Relaxed surfaces of Li9Mn7O16 (P-1)

Miller indices refer to the conventional cell with roughly a = 5.4 Å, b = 6.5 Å, c = 8.7 Å, alpha = 97.3°, beta = 93.7°, gamma = 95.0°. A slab's termination, or an adsorbate's site, needn't be the most stable one. Unless it was free, the lattice is the bulk crystal's, which may come from another functional.

A (211) slab with H added as an adsorbate (1 H, 36 Li, 28 Mn and 64 O atoms, net moment 17 μB), relaxed in r2SCAN+U with the first 32 atoms held:
129
Lattice="11.2524 0 0 -2.7916 11.4162 0 0 0 21.5009" pbc="T T F"
O 5.629 3.04 6.137
O 2.764 3.067 6.135
O 8.503 3.072 6.131
Mn 4.223 4.324 6.114
Mn 7.037 4.317 6.11
O 0.004 5.594 6.111
O 2.757 5.598 6.085
O 5.643 5.599 6.092
O 8.5 5.614 6.089
Li -1.394 7.295 6.122
Li 1.423 7.307 6.118
O 0.014 11.339 6.144
O 8.464 11.353 6.144
Li 1.416 1.43 6.217
O 0 3.087 6.205
Li 7.005 7.333 6.243
O -0.012 8.708 6.202
O 2.722 8.681 6.225
O 5.73 8.722 6.214
O 8.474 8.733 6.181
Mn -1.394 10.024 6.152
Mn 1.465 9.983 6.224
Mn 7.006 10.007 6.211
Li 7.007 1.329 6.286
Li 4.212 1.443 6.267
Li 9.855 1.451 6.28
Mn 1.41 4.339 6.303
Mn 9.858 4.342 6.296
Li 4.246 7.543 6.252
Li 4.231 9.965 6.375
O 8.497 0.016 6.494
O 2.765 11.41 6.485
O 1.468 4.421 8.121
O 9.799 4.398 8.119
Li 8.386 2.891 8.187
O 1.396 1.404 8.338
O 4.213 1.391 8.34
O 7.029 1.375 8.342
O 4.215 4.486 8.345
Mn 5.637 5.777 8.328
O 4.243 7.102 8.344
O 7.047 7.075 8.348
Li 2.815 8.634 8.298
Li 5.649 8.654 8.287
Mn -0.007 0.086 8.372
Mn 2.793 0.077 8.362
Mn 5.62 0.082 8.39
Mn 8.432 0.087 8.395
O 9.823 1.419 8.356
Li 2.838 2.931 8.366
Li 0.015 2.974 8.383
O 7.056 4.455 8.377
Li 0.017 5.824 8.442
Mn 2.817 5.812 8.371
Mn 8.469 5.788 8.385
Li -0.015 8.537 8.397
Li 8.478 8.637 8.415
O -1.399 10.191 8.422
O 1.429 10.194 8.44
Li 5.634 2.937 8.476
O 4.237 10.23 8.483
O 7.039 10.201 8.456
O -1.459 7.121 8.64
O 1.491 7.137 8.667
O 5.546 0.15 10.366
O 8.509 0.199 10.358
Li 1.406 10.085 10.395
Li 6.996 1.531 10.49
O 0.024 8.504 10.529
O 8.46 8.522 10.541
Li 4.255 10.183 10.53
O -0.001 0.246 10.635
Mn 4.248 1.544 10.596
Mn 9.84 1.535 10.584
Mn 1.406 1.551 10.631
O -0.004 2.878 10.593
O 2.785 2.871 10.605
O 5.551 2.89 10.588
Li 4.228 4.335 10.619
Li 6.962 4.276 10.555
O 2.813 5.909 10.636
O 5.627 5.919 10.645
O 8.475 5.903 10.624
Mn -1.395 7.226 10.595
Mn 1.422 7.229 10.599
Mn 4.235 7.236 10.6
Mn 7.04 7.221 10.621
O 5.64 8.534 10.588
O 2.805 8.551 10.594
Li 7.028 10.103 10.568
O 2.802 0.225 10.667
O 0.021 5.929 10.65
Li -1.392 10.105 10.699
O 8.51 2.931 10.817
Li 1.411 4.382 10.791
Li 9.901 4.419 10.783
O -1.457 7.299 12.499
O 1.506 7.334 12.528
Mn 8.418 2.972 12.629
Li -0.046 8.701 12.595
Li 5.723 0.142 12.656
Li 2.841 5.769 12.733
Li 8.436 5.803 12.717
Li 0.031 5.907 12.707
Li -0.132 11.412 12.691
Li 11.246 0.012 12.76
Li 8.438 0.086 12.788
O 7.079 1.685 12.827
Mn 5.636 2.975 12.765
O 7.074 4.248 12.775
O 9.804 4.246 12.841
Li 5.632 5.789 12.763
Mn 2.858 8.667 12.774
Mn 5.661 8.705 12.846
Mn 8.499 8.719 12.781
O -1.468 10.016 12.756
O 4.236 9.984 12.801
O 7.033 9.997 12.814
O 1.392 1.689 12.922
O 4.243 1.664 12.881
O 9.798 1.696 12.873
Mn -0.008 2.99 12.897
Mn 2.829 2.976 12.877
O 1.399 4.271 12.875
O 4.229 4.268 12.868
O 4.244 7.38 12.871
O 7.045 7.385 12.867
O 1.503 10.068 13.087
H 1.405 10.193 14.038

A (211) slab (36 Li, 28 Mn and 64 O atoms, net moment 16 μB), relaxed in r2SCAN+U with the first 32 atoms held:
128
Lattice="11.2524 0 0 -2.7916 11.4162 0 0 0 21.5009" pbc="T T F"
O 5.629 3.04 6.137
O 2.764 3.067 6.135
O 8.503 3.072 6.131
Mn 4.223 4.324 6.114
Mn 7.037 4.317 6.11
O 0.004 5.594 6.111
O 2.757 5.598 6.085
O 5.643 5.599 6.092
O 8.5 5.614 6.089
Li -1.394 7.295 6.122
Li 1.423 7.307 6.118
O 0.014 11.339 6.144
O 8.464 11.353 6.144
Li 1.416 1.43 6.217
O 0 3.087 6.205
Li 7.005 7.333 6.243
O -0.012 8.708 6.202
O 2.722 8.681 6.225
O 5.73 8.722 6.214
O 8.474 8.733 6.181
Mn -1.394 10.024 6.152
Mn 1.465 9.983 6.224
Mn 7.006 10.007 6.211
Li 7.007 1.329 6.286
Li 4.212 1.443 6.267
Li 9.855 1.451 6.28
Mn 1.41 4.339 6.303
Mn 9.858 4.342 6.296
Li 4.246 7.543 6.252
Li 4.231 9.965 6.375
O 8.497 0.016 6.494
O 2.765 11.41 6.485
O 1.468 4.405 8.119
O 9.803 4.406 8.112
Li 5.641 2.916 8.199
O 1.398 1.384 8.326
O 4.223 1.41 8.339
O 7.02 1.373 8.339
Mn 5.629 5.775 8.329
O 4.239 7.09 8.313
O 7.041 7.073 8.326
Li 2.789 8.617 8.333
Li 5.642 8.635 8.303
Mn 0.012 0.062 8.394
Mn 2.804 0.064 8.362
Mn 5.609 0.083 8.389
Mn 8.411 0.076 8.407
Li 2.838 2.927 8.353
Li 0.027 3.002 8.39
Li 8.375 2.95 8.45
O 4.221 4.461 8.352
O 7.032 4.45 8.365
Li 0.008 5.828 8.423
Mn 2.815 5.804 8.356
Mn 8.461 5.79 8.362
Li -0.005 8.53 8.398
Li 8.474 8.616 8.409
O -1.394 10.175 8.414
O 1.43 10.198 8.443
O 9.829 1.428 8.546
O 4.244 10.237 8.486
O 7.032 10.208 8.457
O -1.473 7.115 8.606
O 1.482 7.114 8.615
O 5.547 0.19 10.326
O 8.514 0.203 10.385
Li 7.028 1.526 10.493
Mn 9.804 1.568 10.52
O -0.012 2.865 10.527
O 8.532 2.902 10.489
Li 7.042 4.325 10.519
O 0.002 8.476 10.473
O 2.81 8.513 10.503
O 5.633 8.527 10.547
O 8.451 8.512 10.509
O 2.788 0.223 10.628
O -0.03 0.266 10.6
Mn 1.399 1.538 10.62
Mn 4.217 1.503 10.594
O 2.796 2.85 10.591
Li 4.187 4.388 10.592
O 0.004 5.91 10.609
O 2.802 5.885 10.605
O 5.619 5.903 10.622
O 8.451 5.888 10.602
Mn -1.403 7.213 10.571
Mn 1.409 7.219 10.568
Mn 4.225 7.225 10.599
Mn 7.027 7.216 10.609
Li 4.194 10.138 10.56
Li 7.03 10.072 10.576
Li 1.403 4.416 10.747
Li 9.852 4.4 10.712
Li -1.36 10.052 10.689
Li 1.427 10.089 10.651
O 5.542 2.913 10.787
O 9.794 1.641 12.474
O -1.468 7.288 12.465
O 1.478 7.307 12.465
Li 8.388 0.017 12.582
Mn 5.616 2.978 12.599
Li 0.018 8.731 12.598
Mn 8.383 2.976 12.667
O 6.981 4.246 12.739
Li 2.829 5.843 12.709
Li 8.435 5.816 12.69
Li 0.004 5.929 12.675
Mn 2.786 8.728 12.734
O -1.486 10.003 12.701
O 1.521 10.038 12.695
O 4.247 9.999 12.736
Li 8.457 11.396 12.678
Li 5.626 0.037 12.819
O 6.975 1.696 12.762
Mn -0.018 3.004 12.791
O 4.24 4.246 12.824
O 9.805 4.243 12.812
O 1.385 4.27 12.835
Li 5.622 5.824 12.769
O 4.225 7.38 12.834
O 7.033 7.369 12.842
Mn 5.632 8.696 12.829
Mn 8.487 8.706 12.752
O 7.024 9.985 12.757
Li 0.005 11.215 12.756
O 1.371 1.707 12.877
O 4.256 1.707 12.853
Mn 2.804 2.981 12.854
